Relaxed point defects in SiO2 (C2/c)

Each is one defect in a periodic cell, named by the atoms that it adds and removes. Nearby atoms may have rearranged, and its site needn't be the most stable one. Unless it was free, the lattice is the bulk crystal's, which may come from another functional.

One interstitial P atom (O64PSi32, charge +3), loosely relaxed in r2SCAN:
97
Lattice="7.0933 6.1981 -6.2056 7.0933 -6.1981 -6.2056 -7.2033 6.1981 -6.2057" pbc="T T T"
O 4.962 4.678 -15.864
Si 4.116 7.918 -15.925
O 7.299 5.742 -15.399
O 3.421 9.257 -15.312
Si 6.358 4.427 -15.1
O 2.737 4.289 -14.51
O 11.459 1.706 -14.008
O 4.228 1.434 -13.834
O 6.123 4.197 -13.513
Si 2.479 4.433 -12.923
O 3.33 7.805 -12.895
O 6.676 1.23 -12.787
Si 1.751 7.384 -12.771
Si 5.117 0.963 -12.611
Si 12.14 1.225 -12.63
O 1.675 5.794 -12.582
O 8.666 3.064 -12.458
O 9.13 0.468 -12.355
O 1.521 3.255 -12.44
O 5.552 6.447 -12.354
O 1.714 0.696 -12.335
Si 5.444 4.838 -12.2
O 3.89 4.396 -12.129
Si 4.719 7.768 -12.056
O 0.086 10.898 -12.091
Si 8.076 1.646 -12.012
Si 0.763 1.979 -11.917
O 1.146 8.17 -11.501
O 11.484 1.893 -11.315
O 4.519 1.407 -11.217
O 2.64 -1.251 -10.925
O -0.982 4.517 -10.939
O 6.206 4.387 -10.844
O 4.411 7.984 -10.481
O 7.772 1.719 -10.441
O 0.639 1.91 -10.317
Si 0.762 8.005 -9.931
O 1.455 4.66 -9.803
O 4.838 -1.527 -9.748
Si -0.085 5.111 -9.736
O -0.195 6.721 -9.682
Si 10.589 -1.178 -9.585
Si 4.293 1.758 -9.644
O 3.578 3.151 -9.458
Si 6.824 4.99 -9.48
O 0.021 9.343 -9.474
O 10.392 0.43 -9.419
Si 3.369 -0.987 -9.324
O 8.384 4.52 -9.323
O 3.789 5.754 -9.296
O 7.222 -0.513 -9.172
O -3.539 5.693 -9.168
Si 3.683 7.362 -9.159
O 3.277 0.58 -9.125
Si 7.214 1.109 -9.068
O 2.137 7.814 -9.111
Si 0.008 1.158 -9.034
O -1.563 1.525 -8.969
Si 2.835 4.485 -8.982
Si -3.666 7.319 -9.004
Si 6.253 -1.764 -8.861
O 5.683 1.606 -8.86
O -0.705 4.49 -8.358
O 2.67 -1.833 -8.204
O 6.076 4.376 -8.201
O 8.129 1.662 -7.86
O 0.769 1.678 -7.706
O 2.562 4.395 -7.39
O 5.802 -1.752 -7.327
O -4.535 4.56 -7.001
Si -0.778 4.205 -6.818
Si 2.358 -1.788 -6.592
Si 5.821 4.48 -6.622
O 6.591 -4.507 -6.473
Si 1.55 1.138 -6.391
O 3.085 1.618 -6.45
O -1.467 2.828 -6.413
O 1.45 -0.483 -6.291
O -2.142 5.326 -6.322
O 4.96 5.801 -6.279
O 5.217 3.124 -6.075
O 5.386 0.482 -5.99
Si 2.01 5.053 -6.035
Si 5.285 -1.131 -5.936
O 0.431 4.618 -5.899
Si -5.613 5.366 -5.927
O 3.739 -1.611 -5.763
P -3.312 4.18 -5.785
Si 4.472 1.775 -5.645
O 0.878 1.788 -5.083
O 2.766 4.512 -4.729
O 4.22 1.84 -4.044
Si 0.601 1.712 -3.501
O -0.319 0.405 -3.203
O -0.164 3.056 -3.068
O 1.984 1.519 -2.673
Si 2.782 -1.786 -2.633

One interstitial P atom (O64PSi32, charge -2, atomic moments summing to 0.5 μB), loosely relaxed in r2SCAN:
97
Lattice="7.0933 6.1981 -6.2056 7.0933 -6.1981 -6.2056 -7.2033 6.1981 -6.2057" pbc="T T T"
Si 4.163 8.012 -16.062
O 4.907 4.605 -15.843
O 7.046 3.117 -15.49
O 7.148 5.799 -15.296
Si 6.289 4.454 -15.022
O 2.681 4.458 -14.443
O 11.597 1.657 -14.049
O 4.36 1.529 -13.929
O 5.966 4.353 -13.445
O 6.75 1.495 -12.787
Si 2.383 4.412 -12.848
O 3.14 7.207 -12.76
Si 12.386 1.104 -12.746
Si 5.197 1.046 -12.638
Si 1.542 7.16 -12.63
O 1.274 5.557 -12.498
O 1.715 3.032 -12.413
O 8.772 3.115 -12.376
O 9.183 0.544 -12.291
O 5.463 6.693 -12.319
Si 5.32 5.098 -12.151
Si 4.488 8.056 -12.099
O 1.973 0.478 -11.955
O 3.772 4.594 -12.046
O 0.174 10.774 -11.976
Si 0.973 1.712 -11.894
Si 8.117 1.73 -11.948
O 11.805 1.776 -11.412
O 4.594 1.722 -11.309
O 0.987 7.944 -11.333
O -0.997 4.558 -10.815
O 6.089 4.567 -10.843
O 2.3 -1.575 -10.617
O 4.186 8.069 -10.472
O 7.781 1.679 -10.374
O 0.531 1.906 -10.341
O 8.497 4.466 -9.929
Si 4.254 1.742 -9.731
O 1.41 4.646 -9.693
Si 0.701 7.974 -9.741
O 4.842 -1.594 -9.638
Si 10.574 -1.117 -9.551
O 10.528 3.132 -9.646
Si 7.02 5.009 -9.577
Si 3.284 -1.115 -9.472
O 10.468 0.493 -9.527
Si -0.146 5.068 -9.542
O 3.53 3.122 -9.361
O -0.239 6.684 -9.412
O 6.992 -3.143 -9.263
O 3.295 0.51 -9.326
O -3.48 5.7 -9.281
O 3.731 5.766 -9.255
O 7.184 -0.544 -9.127
Si 3.646 7.386 -9.138
Si 7.15 1.07 -9.03
Si -0.051 1.216 -9.008
Si -3.569 7.289 -9.047
O 5.626 1.578 -8.893
O -1.606 1.677 -8.906
Si 2.816 4.478 -8.913
O 2.087 7.802 -8.925
Si 6.219 -1.814 -8.821
O 6.329 4.305 -8.283
O -0.712 4.379 -8.205
O 2.765 -1.778 -8.103
O 7.983 1.544 -7.732
O 0.816 1.71 -7.731
O 2.564 4.434 -7.316
O 5.93 -1.87 -7.228
P -3.864 3.591 -6.82
Si 6.074 4.404 -6.689
O 6.862 -4.72 -6.616
Si -0.927 4.385 -6.598
Si 2.423 -1.719 -6.537
O 3.177 1.563 -6.549
Si 1.608 1.175 -6.425
O 5.107 5.697 -6.438
O 1.465 -0.433 -6.295
O -1.944 5.627 -6.272
O 5.285 3.082 -6.219
O 5.506 0.463 -6.051
O -1.313 2.94 -6.04
Si -5.337 5.038 -6.001
Si 1.99 5.124 -5.983
Si 5.367 -1.149 -5.899
O 0.439 4.772 -5.837
O 3.809 -1.522 -5.74
Si 4.56 1.75 -5.729
O 1.066 1.865 -5.086
O 2.746 4.55 -4.683
O 4.301 1.812 -4.137
Si 0.721 1.752 -3.513
O -0.177 0.435 -3.252
O 2.124 1.666 -2.711
Si 2.703 -1.754 -2.644
O 1.714 -0.933 -1.508

One interstitial P atom (O64PSi32, atomic moments summing to 0.5 μB), loosely relaxed in r2SCAN:
97
Lattice="7.0933 6.1981 -6.2056 7.0933 -6.1981 -6.2056 -7.2033 6.1981 -6.2057" pbc="T T T"
Si 4.128 7.966 -15.916
O 4.838 4.613 -15.845
O 7.162 5.668 -15.366
Si 6.23 4.378 -15.054
O 2.629 4.376 -14.465
O 4.319 1.876 -14.003
O 11.479 1.761 -13.941
O 5.966 4.293 -13.456
Si 2.369 4.427 -12.869
O 6.689 1.681 -12.794
O 3.146 7.738 -12.761
Si 1.578 7.322 -12.663
Si 12.236 1.198 -12.627
Si 5.088 1.512 -12.617
O 1.428 5.713 -12.579
O 1.66 3.075 -12.381
O 8.856 3.122 -12.372
O 8.984 0.518 -12.25
O 5.474 6.572 -12.256
O 1.76 0.438 -12.242
O 3.756 4.651 -12.076
Si 5.335 4.975 -12.139
Si 4.561 7.868 -11.982
O 0.101 10.811 -11.999
Si 0.879 1.757 -11.915
Si 8.061 1.807 -11.944
O 11.602 1.854 -11.301
O 4.589 2.292 -11.285
O 0.934 7.967 -11.336
O -0.907 4.537 -10.888
O 6.145 4.496 -10.831
O 2.302 -1.694 -10.653
O 7.75 1.837 -10.365
O 4.276 8.075 -10.407
O 0.613 1.798 -10.321
O 1.64 4.766 -9.938
Si 4.266 1.873 -9.75
O 3.318 0.552 -9.66
Si 0.056 4.966 -9.677
Si 0.665 7.906 -9.742
Si 10.493 -1.133 -9.554
O 8.464 4.536 -9.583
O 4.792 -1.64 -9.512
Si 3.28 -1.074 -9.51
Si 6.933 5.041 -9.533
O 10.373 0.485 -9.421
O -0.172 6.551 -9.369
O 6.952 -3.102 -9.301
O -0.159 9.212 -9.314
O 7.195 -0.486 -9.233
O -3.628 3.142 -9.208
O 3.853 5.82 -9.179
Si 7.152 1.128 -9.054
O 3.544 3.145 -9.138
O -3.623 5.806 -9.086
Si 3.65 7.428 -9.071
Si -0.026 1.084 -9.023
Si -3.636 7.423 -9.012
O 2.085 7.827 -8.964
O -1.584 1.502 -8.914
O 5.602 1.558 -8.908
Si 2.872 4.561 -8.905
Si 6.248 -1.75 -8.837
O -0.206 3.903 -8.482
O 6.254 4.419 -8.214
O 2.65 -1.527 -8.105
O 7.981 1.634 -7.764
O 0.782 1.52 -7.696
O 2.464 4.549 -7.35
O -1.891 5.173 -7.299
O 6.061 -1.76 -7.24
O -4.78 4.326 -7.168
Si -0.786 4.032 -6.993
O 3.15 1.51 -6.587
Si 5.941 4.474 -6.636
O 6.696 -4.576 -6.52
Si 2.459 -1.686 -6.52
Si 1.597 1.113 -6.371
O -1.609 2.851 -6.32
O 5.018 5.779 -6.327
O 5.182 3.134 -6.205
O 1.487 -0.472 -6.056
O 5.511 0.511 -6.011
Si 1.844 5.106 -5.984
Si 5.428 -1.106 -5.922
O 0.316 4.57 -5.944
Si -5.429 5.021 -5.852
P -2.576 5.72 -5.928
O 3.882 -1.552 -5.764
Si 4.51 1.762 -5.743
O 1.012 1.9 -5.099
O 2.634 4.573 -4.685
O 4.18 1.822 -4.168
Si 0.666 1.79 -3.524
O -0.225 0.462 -3.254
O 2.024 1.681 -2.661
Si 2.753 -1.75 -2.55

One interstitial P atom (O64PSi32, charge +2, atomic moments summing to 0.6 μB), loosely relaxed in r2SCAN:
97
Lattice="7.0933 6.1981 -6.2056 7.0933 -6.1981 -6.2056 -7.2033 6.1981 -6.2057" pbc="T T T"
Si 4.021 7.949 -15.956
O 4.826 4.581 -15.82
O 7.057 5.734 -15.266
Si 6.224 4.342 -15.062
O 2.645 4.323 -14.42
O 4.427 1.649 -13.992
O 11.4 1.668 -13.778
O 6.012 4.046 -13.478
Si 4.815 7.778 -13.161
O 3.245 7.651 -13.049
O 6.768 1.45 -12.783
Si 2.396 4.419 -12.826
O 5.616 6.439 -12.794
Si 5.186 1.161 -12.661
Si 1.67 7.33 -12.716
Si 12.334 1.112 -12.583
O 1.487 5.733 -12.552
O 8.846 3.085 -12.453
O 1.66 3.112 -12.274
Si 5.391 4.896 -12.26
O 9.078 0.442 -12.204
O 1.878 0.505 -12.12
O 3.817 4.64 -12.073
Si 8.125 1.744 -11.962
O 0.255 10.826 -12.033
Si 0.894 1.765 -11.884
O 4.599 1.891 -11.356
O 1.25 8.023 -11.33
O 11.833 1.786 -11.203
O -0.976 4.491 -10.904
O 6.151 4.668 -10.869
O 7.834 1.894 -10.377
O 0.412 1.816 -10.316
O 3.954 8.156 -10.123
Si 4.284 1.798 -9.768
Si 0.671 7.956 -9.821
O 5.044 -1.648 -9.727
O 1.383 4.647 -9.701
O 8.51 4.78 -9.681
Si 3.48 -1.149 -9.582
Si -0.168 5.082 -9.65
Si 6.944 5.149 -9.552
O -0.321 6.693 -9.627
Si 10.475 -1.215 -9.537
O 3.403 0.465 -9.473
O -0.081 9.321 -9.498
O 10.383 0.42 -9.449
O 3.482 3.111 -9.325
O 10.508 3.089 -9.312
O 7.307 -3.003 -9.19
O 7.303 -0.387 -9.186
O -3.362 5.692 -9.205
Si 7.2 1.228 -9.053
O 3.657 5.763 -9.074
Si -3.479 7.307 -9.065
Si -0.047 1.127 -8.959
O 5.655 1.671 -8.929
Si 6.429 -1.696 -8.841
Si 2.733 4.434 -8.842
Si 3.411 7.328 -8.787
O 1.873 7.735 -8.747
O -1.729 1.635 -8.63
O 2.85 -1.815 -8.26
O -0.797 4.457 -8.293
O 6.335 4.47 -8.235
O 0.741 1.687 -7.675
O 8.007 1.714 -7.739
O 6.031 -1.779 -7.295
O 2.406 4.35 -7.264
O -4.671 4.466 -7.278
Si 2.5 -1.765 -6.681
Si -1.087 4.553 -6.728
O 6.773 -4.632 -6.59
O 3.198 1.592 -6.624
Si 6.073 4.446 -6.637
O 1.548 -0.476 -6.393
Si 1.666 1.137 -6.437
O -1.893 3.106 -6.401
O -2.09 5.737 -6.318
O 5.109 5.707 -6.272
O 5.344 3.092 -6.217
O 5.512 0.474 -6.067
Si 5.402 -1.138 -5.962
Si 1.819 5.026 -5.93
Si -5.29 5.08 -5.919
O 3.859 -1.597 -5.823
Si 4.574 1.763 -5.779
O 0.243 4.604 -5.83
O 1.084 1.792 -5.076
O -4.438 4.532 -4.661
P -1.753 2.139 -4.563
O 2.593 4.464 -4.633
O 4.235 1.826 -4.2
Si 0.833 1.794 -3.471
O -0.28 0.595 -3.216
Si 2.785 -1.688 -2.663
O 2.156 1.464 -2.641
